Relaxed structures from a DFT study of interstitial H near the interface of Al2O3 on As-terminated In0.5Ga0.5As(001)

They can include metastable forms and reference structures, such as a clean host or a free molecule. Learned potentials proposed many of the starting structures, and made any amorphous part.

A periodic cell (Al116As112Ga48H9In48O162, net moment 1 μB), relaxed in HSE06:
495
Lattice="11.849 11.7451 0 -11.849 11.7451 0 -0.5169 -0.4714 31.2563" pbc="T T T"
As 4.158 4.742 0.202
As -3.948 7.371 0.236
As -1.436 10.538 0.165
As -10.901 12.468 0.23
As 7.948 13.807 0.231
As -3.889 13.878 0.217
As 4.152 16.455 0.204
As -3.713 19.496 0.279
As -1.164 4.832 0.393
H 5.258 5.78 0.375
H -0.314 11.604 0.413
As 1.449 12.954 0.399
As -1.208 16.615 0.397
H 5.263 17.479 0.381
As 0.65 6.557 0.507
As 0.68 18.263 0.488
As -8.375 9.357 0.624
As 3.488 9.352 0.64
As 9.622 9.701 0.649
H -3.058 8.497 0.72
In 0.003 2.764 1.549
In -6.047 8.673 1.504
In 5.817 8.712 1.565
Ga -9.153 11.486 1.604
In -6.082 14.685 1.639
In -0.287 8.774 1.742
Ga -3.027 11.732 1.655
In 5.74 14.679 1.661
Ga 2.786 11.407 1.775
Ga 8.554 11.755 1.764
In -0.145 14.652 1.75
Ga -2.897 5.791 1.861
Ga 2.622 5.756 1.88
Ga 2.65 17.499 1.894
Ga -2.844 17.699 1.891
In -0.12 20.377 1.877
As -4.482 10.185 3.036
As -7.695 13.08 2.997
As 4.177 13.075 3.081
As 10.119 13.149 3.107
As -4.461 16.169 3.119
As -4.471 4.336 3.167
As 4.202 7.207 3.182
As 7.27 10.181 3.212
As -1.749 13.181 3.21
As 4.21 18.961 3.184
As 1.442 4.138 3.283
As 1.373 10.09 3.309
As 1.425 21.892 3.3
As -1.736 7.32 3.372
As 1.474 15.929 3.351
As -1.678 19.06 3.512
In -6.081 11.653 4.525
Ga 8.723 14.55 4.622
Ga -3.147 14.643 4.639
In -0.135 5.718 4.681
In 5.734 5.741 4.693
Ga 2.828 8.651 4.69
Ga -3.183 8.77 4.689
In -0.203 11.636 4.692
In 11.617 11.629 4.661
In 5.713 11.662 4.689
Ga -8.97 14.486 4.669
Ga 2.875 14.485 4.729
In 5.736 17.481 4.691
Ga 2.84 20.411 4.689
Ga 8.676 8.768 4.783
In -0.104 17.448 4.81
As -1.785 4.282 6.125
As -4.532 7.252 6.133
As -7.646 10.2 6.092
As -10.402 13.053 6.115
As -4.51 13.107 6.067
As 7.357 13.101 6.128
As 4.194 4.226 6.162
As 1.453 7.189 6.152
As -1.796 10.189 6.17
As 4.149 10.169 6.159
As 10.069 10.205 6.212
As 1.448 13.053 6.163
As -1.791 16.031 6.196
As 4.205 15.979 6.186
As -4.544 18.985 6.172
As 1.488 18.964 6.197
In -0.149 2.81 7.566
Ga 2.801 5.713 7.602
Ga -3.15 5.776 7.593
In -6.103 8.722 7.615
In -0.173 8.675 7.595
Ga -9.037 11.607 7.607
Ga -3.154 11.665 7.596
Ga 8.705 11.66 7.646
In -6.064 14.524 7.633
In -0.155 14.545 7.613
Ga -3.156 17.532 7.64
Ga 2.817 17.467 7.632
In -0.159 20.432 7.63
In 5.739 8.715 7.653
Ga 2.791 11.598 7.662
In 5.792 14.533 7.664
As -4.493 4.311 9.1
As 1.421 4.274 9.07
As -1.783 7.227 9.083
As 4.146 7.193 9.068
As -10.402 10.15 9.095
As 1.414 10.127 9.104
As -4.498 10.189 9.08
As 7.349 10.183 9.108
As -7.677 13.072 9.102
As -1.768 13.092 9.07
As 4.173 13.072 9.122
As 10.102 13.114 9.069
As -4.509 16.041 9.1
As 1.425 16.025 9.087
As -1.778 18.984 9.109
As 4.169 18.956 9.07
In -0.164 -0.111 10.541
Ga -3.103 2.837 10.534
Ga 2.796 2.819 10.543
In -0.209 5.718 10.537
In -0.182 11.622 10.549
Ga -3.112 14.574 10.533
In 5.713 5.746 10.572
In -6.124 5.755 10.574
Ga 2.781 8.627 10.554
Ga -3.139 8.724 10.563
Ga 8.712 8.725 10.588
In -6.074 11.622 10.596
In 5.774 11.622 10.616
Ga 2.797 14.566 10.557
In -0.207 17.466 10.554
Ga 2.794 20.384 10.552
As -4.531 7.241 12.013
As 1.375 7.171 12.011
As -7.646 10.074 12
As 4.193 10.066 12
As 10.105 10.194 12.049
As -10.449 13.14 12.002
As 1.392 13.134 11.999
As -4.471 13.153 12.024
As 7.384 13.16 12.027
As 1.384 18.926 12.01
As -4.539 18.976 12.014
As -1.751 4.234 12.057
As 4.141 4.262 12.065
As -1.757 10.182 12.051
As -1.756 15.972 12.055
As 4.148 16.015 12.065
Ga -9.04 11.606 13.322
Ga 2.802 11.601 13.319
Ga -3.181 5.727 13.418
Ga -3.185 17.465 13.419
Ga 2.685 5.683 13.503
In -0.174 8.665 13.503
Ga -3.078 11.736 13.499
Ga 8.777 11.741 13.499
Ga 2.689 17.433 13.503
In -0.17 20.414 13.503
In -0.153 2.805 13.605
In -6.084 8.656 13.595
In 5.761 8.651 13.594
In -0.156 14.547 13.605
In -6.044 14.593 13.551
In 5.806 14.596 13.553
As -10.411 10.256 14.825
As 1.435 10.252 14.825
As -7.69 13.011 14.807
As 4.154 13.01 14.8
As 4.022 7.14 14.945
As -1.862 7.16 14.876
As -4.434 10.276 14.903
As 7.416 10.275 14.895
As -1.861 18.904 14.871
As 4.026 18.89 14.945
As -4.531 4.428 15.058
As 1.397 15.999 15.146
As -4.531 16.165 15.061
As -1.702 1.357 15.153
As 1.397 4.254 15.151
As -1.704 13.097 15.151
Ga -3.053 8.79 16.32
Ga 8.795 8.789 16.315
Ga -8.992 8.877 16.297
Ga 2.855 8.874 16.296
In -6.211 11.556 16.381
In 5.636 11.554 16.37
Ga -9.054 14.283 16.429
Ga 2.792 14.281 16.426
Ga -3.138 2.949 16.472
In -0.314 5.801 16.485
Ga -3.137 14.687 16.476
In -0.316 17.543 16.483
In 5.523 5.73 16.574
In -11.921 11.525 16.612
In -0.073 11.523 16.613
In 5.523 17.479 16.575
As -5.264 7.986 17.518
As 0.749 7.995 17.504
As 6.585 7.983 17.514
As 0.748 19.739 17.5
H -3.406 12.081 17.743
H 8.436 12.088 17.729
As -9.712 12.327 17.789
As 2.134 12.325 17.792
As -4.516 13.116 17.771
As 7.326 13.122 17.758
As -7.267 15.271 17.773
As 4.579 15.271 17.766
As -1.192 9.481 17.923
As -7.15 9.608 17.875
As 4.7 9.607 17.87
As -1.194 21.226 17.919
As -1.855 4.522 18.249
As -1.851 16.257 18.247
H 1.068 7.699 18.954
H 1.065 19.444 18.951
Al 3.011 3.958 19.448
Al 3.01 15.698 19.444
O 9.591 11.51 19.739
O 1.41 4.665 19.756
O -4.97 5.906 19.831
O -2.249 11.495 19.758
O 1.409 16.404 19.756
O -4.969 17.646 19.829
Al -0.165 3.749 19.863
Al -4.935 7.85 19.914
Al 6.916 7.842 19.909
Al -0.164 15.483 19.868
O -0.007 1.962 19.963
Al -3.215 5.719 19.978
O -0.005 13.695 19.978
Al -3.213 17.456 19.973
Al -10.281 12.8 20.08
Al 1.568 12.787 20.091
O -4.908 9.618 20.204
O 6.938 9.611 20.2
Al -4.379 13.486 20.198
Al 7.463 13.487 20.186
O -7.329 12.106 20.32
O 4.507 12.094 20.319
O -3.077 7.49 20.411
O -3.074 19.23 20.398
Al -1.452 1.052 20.495
O -2.719 2.337 20.515
Al -3.521 10.671 20.538
Al 8.323 10.674 20.514
Al -1.446 12.783 20.517
O -2.71 14.071 20.533
O 3.821 5.168 20.571
Al -6.227 10.825 20.619
Al 5.614 10.815 20.612
O 3.821 16.912 20.564
O -9.101 14.249 20.668
O 2.746 14.245 20.666
O -5.743 14.539 20.716
O 6.095 14.536 20.703
Al -7.343 13.716 20.764
Al 4.5 13.706 20.758
Al 5.479 5.746 20.88
Al -6.375 5.752 20.877
O 7.112 11.911 20.935
Al 2.128 5.844 21.048
O -4.729 11.913 20.954
Al 2.131 17.586 21.044
O -6.402 7.517 21.089
O 5.452 7.51 21.092
O -10.725 11.623 21.276
O 1.13 11.614 21.296
O 2.629 7.523 21.415
O 2.63 19.267 21.401
O -0.705 3.866 21.588
O -3.107 4.962 21.605
O 0.387 6.389 21.599
O -0.7 15.613 21.589
O -3.102 16.7 21.599
O 0.393 18.128 21.603
Al -2.017 8.247 21.676
Al -2.015 19.994 21.659
O -0.316 20.63 21.845
O -0.319 8.885 21.864
O -2.724 9.873 21.9
O 9.131 9.877 21.871
Al -2.516 3.323 22.007
Al -7.714 8.326 22.005
Al 4.141 8.313 22.011
O -7.118 10.042 22.015
O 4.722 10.031 22.011
Al -2.505 15.067 22.019
O -1.353 0.739 22.273
O -1.344 12.465 22.293
O -5.608 5.124 22.402
Al 1.075 7.847 22.399
Al 0.63 10.397 22.388
O -5.599 16.871 22.407
Al 1.078 19.595 22.384
Al 0.638 22.144 22.361
O 1.982 4.761 22.498
O -7.428 14.407 22.5
O 4.418 14.391 22.496
Al -5.66 15.07 22.467
Al 6.179 15.069 22.453
O 1.996 16.508 22.5
Al 0.185 4.988 22.626
O 7.792 14.289 22.635
Al 0.197 16.725 22.631
Al 2.712 3.195 22.717
O -4.045 14.294 22.655
Al 2.714 14.936 22.712
Al -3.926 5.894 22.921
Al -3.915 17.631 22.917
O -2.581 7.168 23
O -9.928 9.397 23.022
O -2.585 18.914 22.983
O 1.908 9.389 23.055
Al 9.729 10.85 23.216
Al -0.434 1.844 23.32
O 1.24 2.423 23.292
Al -2.126 10.829 23.259
Al -0.424 13.575 23.331
O 1.243 14.173 23.288
Al -7.058 10.984 23.58
Al 4.778 10.966 23.577
O -1.752 2.991 23.66
O -7.756 7.725 23.707
O 4.101 7.718 23.718
O 5.884 12.476 23.747
O -1.731 14.733 23.669
O -5.958 12.501 23.753
O -0.446 22.478 23.815
O -0.449 10.714 23.855
O -3.385 11.761 24.042
O 8.456 11.758 24
Al -4.373 13.225 24.025
Al 7.462 13.219 24.004
O 1.24 7.264 24.087
O 3.529 12.245 24.118
O -8.311 12.266 24.11
O 1.231 19.042 24.083
O -4.774 7.041 24.231
O -0.418 5.164 24.311
O -5.724 14.905 24.319
O 6.12 14.882 24.302
O -0.4 16.91 24.318
O -4.763 18.767 24.255
O -3.535 4.85 24.381
O -5.732 10.017 24.381
O 6.114 9.991 24.364
Al -7.216 13.695 24.426
Al 4.631 13.675 24.421
O -3.515 16.592 24.377
Al -9.275 8.572 24.549
O -2.823 9.436 24.54
O 9.036 9.431 24.514
O 3.217 3.302 24.599
Al -3.065 7.714 24.634
Al 2.571 8.543 24.567
O 3.224 15.031 24.601
Al -3.046 19.454 24.625
Al -6.473 7.172 24.771
Al 5.384 7.176 24.786
O -8.098 9.974 24.843
Al -1.895 4.272 24.885
O 3.747 9.957 24.856
Al 7.697 10.438 24.942
Al -1.878 16.015 24.896
O -0.028 1.406 24.999
Al -4.159 10.446 24.988
O 0.004 13.127 24.994
Al -5.179 4.624 25.087
Al -5.164 16.4 25.088
Al 1.528 2.401 25.189
Al 1.542 14.129 25.189
O 5.101 17.21 25.242
O 5.103 5.474 25.257
Al 0.825 6.045 25.324
Al 0.818 17.831 25.318
Al -11.976 11.466 25.389
Al -0.129 11.461 25.426
Al 3.017 11.438 25.678
Al -8.834 11.459 25.661
Al 3.596 4.607 25.8
O -3.956 13.411 25.816
O 7.898 13.393 25.795
Al 3.589 16.35 25.79
O 2.487 5.904 25.944
O -10.495 10.747 25.934
O 2.477 17.645 25.932
O -2.311 7.002 25.988
Al -6.557 9.838 25.995
Al 5.31 9.835 25.985
O 1.346 10.757 26.016
O -2.267 18.727 25.958
O 0.987 3.712 26.209
O 4.942 13.706 26.246
O 0.996 15.423 26.22
O -6.554 8.077 26.294
O 5.317 8.081 26.317
O 2.205 8.429 26.321
O 2.468 13.045 26.274
O -9.398 13.059 26.266
O -6.924 13.741 26.251
O 2.219 20.182 26.303
O -1.988 3.436 26.433
O -1.984 15.184 26.448
O -1.495 11.803 26.523
O 10.327 11.783 26.473
Al -2.328 1.654 26.591
O -4.78 10.214 26.615
O 7.103 10.237 26.581
Al -2.341 13.399 26.64
Al -5.306 14.106 26.734
Al 6.556 14.063 26.74
O 6.811 15.82 26.727
O -5.024 15.866 26.738
O 0.295 6.694 26.894
O -7.45 11.123 26.867
O 4.42 11.104 26.869
O 0.304 18.441 26.912
Al -1.25 7.527 27.248
Al -1.254 19.291 27.244
O -0.714 9.239 27.3
O -0.698 20.989 27.262
Al 1.139 21.3 27.335
O 3.487 3.859 27.448
Al 1.121 9.529 27.362
O 3.514 15.594 27.434
Al 2.138 6.967 27.478
Al -8.363 13.788 27.526
Al 3.516 13.78 27.512
Al 2.156 18.733 27.459
Al 1.112 3.669 27.955
Al -6.64 7.602 28.026
Al -1.263 10.799 28.043
Al 10.63 10.817 27.978
Al 1.107 15.401 27.956
Al 5.201 7.614 28.051
Al 7.694 10.01 28.241
O 3.83 18.264 28.243
Al -2.157 3.692 28.288
Al -5.097 4.816 28.322
O -5.265 6.545 28.349
O 3.828 6.529 28.256
Al -4.223 10.02 28.298
Al -2.158 15.464 28.298
Al -5.092 16.603 28.339
O -2.477 1.919 28.358
O 6.588 6.591 28.436
O 8.412 8.462 28.377
O -11.385 11.122 28.372
O -2.489 13.705 28.396
O -4.976 13.78 28.394
O 6.893 13.753 28.407
O -3.539 8.475 28.518
O 0.409 11.122 28.497
O 1.836 2.13 28.596
Al -7.119 11.248 28.632
O -2.885 11.167 28.614
Al 4.759 11.208 28.628
O 1.848 13.87 28.592
O 1.786 20.189 28.644
O -0.496 4.092 28.659
O -3.395 4.876 28.74
O 1.673 5.296 28.696
O 1.779 8.439 28.668
O 9.049 11.108 28.7
O -0.492 15.852 28.669
O 1.693 17.014 28.699
O -1.536 6.734 28.825
O -7.143 9.142 28.753
O 4.704 9.158 28.779
O -3.384 16.672 28.753
O -1.498 18.501 28.834
O -7.414 13.104 28.897
O 4.448 13.071 28.887
Al 3.612 4.892 28.974
O -5.353 11.195 29.031
O 6.55 11.163 28.995
Al 3.616 16.627 28.96
Al -3.446 6.827 29.097
Al -3.403 18.606 29.098
O -8.874 11.037 29.174
O 2.973 11.031 29.16
Al 7.996 12.541 29.186
Al -3.897 12.57 29.192
O 5.42 15.823 29.201
O -6.431 15.857 29.193
Al -10.299 12.204 29.339
Al 1.581 12.205 29.294
Al -0.069 17.478 29.328
Al -0.113 5.708 29.369
Al -8.774 9.271 29.567
Al 3.065 9.274 29.58
Al -6.181 14.119 29.683
Al 5.67 14.085 29.681
H 9.495 9.45 30.47

A periodic cell (Al116As112Ga48H9In48O162, charge -1), relaxed in HSE06:
495
Lattice="11.849 11.7451 0 -11.849 11.7451 0 -0.5169 -0.4714 31.2563" pbc="T T T"
As 4.157 4.743 0.204
As -3.952 7.362 0.242
As -1.446 10.545 0.161
As -10.899 12.468 0.238
As 7.929 13.795 0.242
As -3.906 13.878 0.217
As 4.156 16.442 0.214
As -3.705 19.492 0.284
As -1.165 4.835 0.403
H 5.258 5.778 0.374
As 1.976 13.403 0.364
As -1.189 16.589 0.399
H 5.23 17.522 0.366
As 0.645 6.565 0.511
H -0.375 11.591 0.463
As 0.692 18.241 0.5
As -8.372 9.359 0.628
As 3.494 9.402 0.641
H -3.064 8.49 0.722
As 9.632 9.697 0.655
In -6.054 8.648 1.514
In 0.001 2.766 1.556
In 5.814 8.738 1.552
Ga -9.151 11.483 1.609
In -0.035 14.534 1.6
In -6.081 14.682 1.642
In -0.292 8.793 1.739
Ga 2.744 11.523 1.672
Ga -3.021 11.705 1.675
In 5.692 14.671 1.68
Ga 8.549 11.753 1.765
Ga -2.901 5.787 1.872
Ga 2.623 5.767 1.876
Ga 2.642 17.44 1.917
Ga -2.825 17.683 1.879
In -0.113 20.358 1.877
As -4.493 10.169 3.045
As -7.694 13.079 3.003
As 4.2 13.05 3.133
As 10.121 13.146 3.111
As -4.457 16.171 3.115
As 4.204 7.223 3.171
As 7.275 10.179 3.224
As -1.721 13.199 3.159
As 7.376 16.069 3.163
As 4.201 18.937 3.185
As 1.446 4.144 3.283
As 1.39 10.138 3.252
As 1.429 15.883 3.348
As 1.427 21.883 3.301
As -1.733 7.325 3.37
As -1.672 19.045 3.516
In -6.079 11.649 4.528
Ga -3.121 14.638 4.608
Ga 8.727 14.554 4.622
In -0.13 5.729 4.68
In 5.735 5.751 4.679
Ga 2.824 8.69 4.652
Ga -3.181 8.768 4.693
In -0.2 11.645 4.656
In 11.621 11.624 4.658
In 5.74 11.673 4.719
Ga -8.969 14.489 4.668
Ga 2.886 14.49 4.719
In 5.745 17.473 4.69
Ga 2.843 20.398 4.687
Ga 8.684 8.761 4.775
In -0.091 17.43 4.803
As -1.776 4.287 6.126
As -4.528 7.247 6.138
As 1.465 7.209 6.134
As -7.646 10.195 6.094
As -10.399 13.051 6.115
As -4.495 13.109 6.053
As 4.199 4.232 6.156
As -1.786 10.198 6.157
As 4.156 10.168 6.16
As 10.076 10.2 6.213
As 1.45 13.05 6.154
As 7.386 13.104 6.152
As -1.789 16.026 6.194
As 4.207 15.982 6.193
As -4.541 18.983 6.17
As 1.489 18.957 6.199
In -0.144 2.811 7.563
Ga 2.804 5.725 7.588
Ga -3.145 5.776 7.594
In -6.1 8.719 7.614
In -0.169 8.682 7.581
In 5.74 8.712 7.647
Ga -9.034 11.605 7.605
Ga -3.147 11.664 7.586
In -6.054 14.524 7.617
In -0.149 14.538 7.602
Ga -3.153 17.525 7.633
Ga 2.824 17.467 7.633
In -0.153 20.427 7.626
Ga 2.791 11.599 7.651
Ga 8.723 11.658 7.656
In 5.795 14.535 7.662
As -4.487 4.31 9.104
As 1.428 4.28 9.063
As -1.776 7.233 9.08
As 4.149 7.192 9.069
As -10.398 10.147 9.097
As 1.417 10.127 9.103
As -4.493 10.189 9.077
As 7.354 10.18 9.108
As -7.67 13.074 9.095
As -1.766 13.092 9.068
As 4.175 13.07 9.12
As 10.116 13.115 9.079
As -4.507 16.037 9.099
As 1.428 16.021 9.085
As -1.776 18.98 9.107
As 4.173 18.956 9.075
In -0.153 -0.113 10.545
Ga -3.097 2.837 10.535
Ga 2.802 2.821 10.534
In -0.205 5.72 10.53
In -0.179 11.621 10.543
Ga -3.11 14.571 10.53
In -0.203 17.462 10.549
In 5.715 5.742 10.568
In -6.119 5.754 10.573
Ga -9.05 8.639 10.552
Ga 2.783 8.628 10.55
Ga -3.135 8.725 10.559
Ga 8.716 8.722 10.584
In -6.07 11.622 10.589
In 5.777 11.622 10.609
Ga 2.799 14.564 10.553
As -4.526 7.241 12.014
As 1.378 7.17 12.011
As -7.642 10.076 12.001
As 4.196 10.067 11.998
As 10.109 10.192 12.049
As -10.439 13.142 12.002
As 1.394 13.132 11.999
As -4.469 13.151 12.025
As 7.388 13.157 12.026
As 1.387 18.922 12.01
As -4.536 18.973 12.013
As -1.745 4.236 12.057
As 4.143 4.261 12.066
As -1.753 10.183 12.051
As -1.754 15.97 12.055
As 4.15 16.013 12.065
Ga -9.034 11.607 13.322
Ga 2.805 11.601 13.317
Ga -3.177 5.727 13.417
Ga -3.183 17.462 13.417
Ga 2.687 5.682 13.502
In -0.172 8.664 13.501
Ga -3.076 11.735 13.499
Ga 8.782 11.739 13.497
In -6.043 14.591 13.55
In 5.809 14.594 13.549
Ga 2.692 17.431 13.502
In -0.167 20.412 13.5
In -0.148 2.805 13.602
In 5.763 8.649 13.588
In -6.08 8.656 13.593
In -0.155 14.545 13.603
As -10.407 10.254 14.824
As 1.436 10.252 14.826
As -7.688 13.01 14.811
As 4.157 13.009 14.8
As 4.024 7.141 14.944
As -1.858 7.16 14.879
As -4.431 10.275 14.905
As 7.419 10.273 14.893
As -1.859 18.902 14.87
As 4.029 18.888 14.946
As -4.527 4.425 15.058
As 1.399 15.997 15.147
As -4.53 16.164 15.061
As -1.697 1.357 15.151
As 1.4 4.253 15.154
As -1.703 13.097 15.154
Ga -3.051 8.79 16.323
Ga 8.797 8.787 16.313
Ga -8.988 8.876 16.296
Ga 2.858 8.874 16.296
In -6.207 11.556 16.382
In 5.642 11.554 16.368
Ga -9.053 14.281 16.433
Ga 2.794 14.279 16.425
Ga -3.133 2.947 16.471
In -0.311 5.8 16.488
Ga -3.138 14.687 16.477
In -0.314 17.542 16.482
In 5.523 5.73 16.571
In -11.918 11.523 16.61
In -0.072 11.522 16.614
In 5.529 17.477 16.575
As -5.261 7.985 17.521
As 0.751 7.996 17.505
As 6.587 7.982 17.514
As 0.748 19.74 17.499
H -3.407 12.085 17.75
H 8.443 12.084 17.728
As -9.713 12.322 17.792
As 2.135 12.324 17.792
As -4.518 13.118 17.775
As 7.333 13.118 17.758
As -7.268 15.275 17.774
As 4.581 15.269 17.767
As -1.192 9.48 17.928
As -7.148 9.607 17.876
As 4.704 9.608 17.869
As -1.194 21.225 17.918
As -1.852 16.259 18.247
As -1.851 4.522 18.253
H 1.073 7.702 18.955
H 1.066 19.446 18.95
Al 3.011 15.7 19.442
Al 3.012 3.956 19.452
O 9.597 11.51 19.744
O 1.41 4.666 19.759
O -4.966 5.907 19.832
O -2.251 11.496 19.759
O 1.409 16.405 19.75
O -4.969 17.647 19.83
Al -0.162 3.747 19.868
Al -4.933 7.849 19.916
Al 6.916 7.844 19.91
Al -0.164 15.485 19.864
O -0.003 1.96 19.971
Al -3.212 5.72 19.983
O -0.007 13.696 19.972
Al -3.213 17.458 19.975
Al -10.279 12.794 20.087
Al 1.569 12.79 20.089
O -4.907 9.617 20.209
O 6.941 9.613 20.198
Al -4.385 13.488 20.204
Al 7.47 13.488 20.186
O -7.333 12.101 20.326
O 4.513 12.099 20.312
O -3.075 7.491 20.415
O -3.073 19.23 20.399
Al -1.449 1.051 20.503
O -2.713 2.339 20.518
Al -3.521 10.673 20.543
Al 8.327 10.674 20.517
Al -1.448 12.785 20.517
O -2.714 14.071 20.531
O 3.82 5.17 20.574
Al -6.229 10.821 20.624
Al 5.617 10.817 20.607
O 3.822 16.914 20.562
O -9.102 14.244 20.66
O 2.749 14.247 20.662
O -5.753 14.537 20.719
O 6.103 14.538 20.7
Al -7.35 13.71 20.773
Al 4.506 13.71 20.753
Al 5.477 5.747 20.88
Al -6.373 5.752 20.879
O 7.116 11.912 20.933
O -4.732 11.913 20.955
Al 2.129 17.589 21.041
Al 2.128 5.845 21.05
O -6.401 7.516 21.088
O 5.452 7.512 21.09
O -10.722 11.614 21.282
O 1.131 11.617 21.292
O 2.628 7.526 21.412
O 2.63 19.267 21.407
O -0.703 3.872 21.59
O -3.104 4.964 21.61
O 0.387 6.394 21.601
O -0.705 15.613 21.584
O -3.106 16.7 21.6
O 0.389 18.13 21.594
Al -2.014 8.251 21.678
Al -2.016 19.992 21.664
O -0.319 8.894 21.866
O -2.722 9.876 21.904
O 9.132 9.877 21.874
O -0.317 20.623 21.857
Al -2.512 3.325 22.012
Al -7.712 8.32 22.011
Al 4.141 8.316 22.012
O -7.12 10.038 22.019
O 4.725 10.033 22.005
Al -2.51 15.066 22.018
O -1.351 0.739 22.278
O -1.342 12.468 22.291
O -5.604 5.125 22.401
Al 1.076 7.855 22.397
Al 0.632 10.407 22.392
O -5.604 16.87 22.405
Al 1.077 19.584 22.4
Al 0.638 22.136 22.372
O 1.981 4.765 22.503
O -7.437 14.407 22.504
O 4.424 14.395 22.487
Al -5.668 15.069 22.47
Al 6.185 15.07 22.451
O 1.989 16.507 22.491
Al 0.183 4.994 22.631
O 7.798 14.288 22.637
Al 0.19 16.728 22.624
Al 2.711 3.203 22.741
O -4.053 14.293 22.651
Al 2.719 14.94 22.705
Al -3.922 5.899 22.928
Al -3.921 17.631 22.921
O -2.568 7.168 23.003
O -9.936 9.384 23.042
O -2.591 18.913 22.985
O 1.91 9.396 23.052
Al 9.727 10.845 23.224
Al -0.434 1.841 23.329
O 1.239 2.423 23.299
Al -2.124 10.829 23.267
Al -0.427 13.58 23.331
O 1.244 14.175 23.279
Al -7.06 10.978 23.586
Al 4.782 10.967 23.573
O -1.746 2.994 23.664
O -7.747 7.717 23.71
O 4.096 7.719 23.715
O 5.886 12.477 23.743
O -1.741 14.731 23.664
O -5.961 12.5 23.751
O -0.448 22.475 23.822
O -0.442 10.731 23.861
O -3.387 11.763 24.04
O 8.457 11.761 24.004
Al -4.377 13.226 24.025
Al 7.46 13.223 24.011
O 1.235 7.277 24.086
O 3.534 12.244 24.097
O -8.313 12.259 24.114
O 1.244 19.004 24.088
O -4.762 7.058 24.22
O -0.416 5.168 24.317
O -5.73 14.903 24.318
O 6.127 14.877 24.297
O -0.414 16.906 24.304
O -4.769 18.767 24.251
O -3.531 4.854 24.389
O -5.731 10.017 24.383
O 6.114 9.99 24.361
Al -7.219 13.689 24.434
Al 4.631 13.675 24.419
O -3.525 16.589 24.377
O -2.816 9.444 24.539
O 9.032 9.431 24.513
O 3.214 3.302 24.606
Al -3.055 7.721 24.634
Al -9.273 8.549 24.562
Al 2.567 8.554 24.571
O 3.232 15.048 24.584
Al -3.051 19.454 24.628
Al -6.458 7.172 24.773
Al 5.378 7.175 24.784
O -8.098 9.965 24.846
O 3.746 9.96 24.85
Al -1.89 4.271 24.894
Al 7.693 10.441 24.945
Al -1.886 16.012 24.894
O -0.028 1.398 25.004
Al -4.158 10.448 24.991
O 0 13.151 25
Al -5.167 4.606 25.097
Al -5.171 16.396 25.093
Al 1.523 2.394 25.2
Al 1.54 14.156 25.172
O 5.126 17.209 25.24
O 5.097 5.472 25.256
Al 0.818 6.066 25.325
Al 0.841 17.766 25.325
Al -11.98 11.46 25.399
Al -0.123 11.481 25.436
Al -8.835 11.45 25.666
Al 3.018 11.448 25.666
Al 3.587 4.61 25.807
O -3.96 13.411 25.816
O 7.888 13.386 25.806
Al 3.612 16.355 25.788
O 2.478 5.908 25.942
O -10.498 10.746 25.943
O 2.514 17.662 25.932
O -2.303 7.012 25.99
Al -6.555 9.834 26
Al 5.307 9.835 25.983
O 1.35 10.772 26.019
O -2.277 18.724 25.96
O 0.982 3.7 26.219
O 2.474 13.067 26.228
O 4.937 13.715 26.239
O 1.003 15.493 26.173
O -6.548 8.072 26.297
O 5.312 8.079 26.311
O 2.199 8.441 26.324
O -9.397 13.053 26.269
O -6.927 13.738 26.253
O 2.219 20.184 26.313
O -1.992 3.429 26.438
O -1.987 15.184 26.447
O -1.493 11.812 26.528
O 10.32 11.778 26.478
Al -2.338 1.648 26.604
O -4.778 10.212 26.615
O 7.099 10.233 26.581
Al -2.348 13.402 26.648
Al -5.31 14.103 26.739
O 6.815 15.808 26.737
O -5.03 15.863 26.74
O 4.426 11.118 26.85
Al 6.547 14.052 26.759
O 0.292 6.699 26.898
O -7.448 11.12 26.868
O 0.313 18.427 26.893
Al -1.237 19.274 27.232
Al -1.25 7.538 27.259
O -0.713 9.248 27.308
O -0.7 20.98 27.259
Al 1.137 21.296 27.342
O 3.482 3.857 27.449
Al 1.125 9.558 27.387
O 3.517 15.603 27.427
Al 2.132 6.981 27.48
Al -8.367 13.785 27.532
Al 3.49 13.786 27.505
Al 2.157 18.727 27.466
Al 1.106 15.422 27.925
Al 1.105 3.664 27.963
Al -6.639 7.597 28.031
Al 5.197 7.612 28.047
Al 10.618 10.804 27.983
Al -1.261 10.807 28.056
O 3.822 6.527 28.248
Al 7.678 10.011 28.248
Al -2.162 3.688 28.297
Al -5.099 4.81 28.331
O -5.264 6.54 28.349
Al -4.222 10.018 28.3
Al -2.16 15.467 28.307
Al -5.096 16.603 28.343
O 3.832 18.264 28.257
O -2.486 1.917 28.366
O 6.581 6.59 28.435
O 8.394 8.466 28.389
O -11.398 11.115 28.379
O -2.496 13.71 28.401
O -4.982 13.772 28.395
O 6.883 13.755 28.427
O -3.54 8.472 28.514
O 0.409 11.126 28.507
O 1.829 13.879 28.51
O 1.831 2.123 28.598
Al -7.122 11.244 28.635
O -2.891 11.172 28.609
Al 4.741 11.216 28.615
O -0.49 15.858 28.647
O -0.502 4.089 28.665
O -3.397 4.872 28.747
O 1.668 5.289 28.701
O 1.776 8.435 28.673
O 9.038 11.107 28.701
O -3.387 16.677 28.749
O 1.692 17.025 28.689
O 1.779 20.184 28.651
O -1.538 6.732 28.829
O -7.146 9.14 28.751
O 4.703 9.158 28.763
O -1.494 18.503 28.828
O -7.418 13.1 28.9
O 4.434 13.075 28.871
Al 3.604 4.893 28.976
O -5.357 11.187 29.033
O 6.535 11.168 28.991
Al 3.614 16.621 28.967
Al -3.448 6.825 29.102
O 2.958 11.021 29.111
Al -3.402 18.609 29.102
O -8.882 11.03 29.167
Al 7.982 12.538 29.203
Al -3.904 12.567 29.2
O 5.412 15.822 29.204
O -6.437 15.854 29.191
Al -10.307 12.197 29.343
Al 1.57 12.227 29.332
Al -0.076 17.47 29.347
Al -0.117 5.706 29.378
Al -8.776 9.265 29.57
Al 3.066 9.279 29.577
Al -6.183 14.118 29.689
Al 5.644 14.081 29.695
H -2.341 21.193 30.477
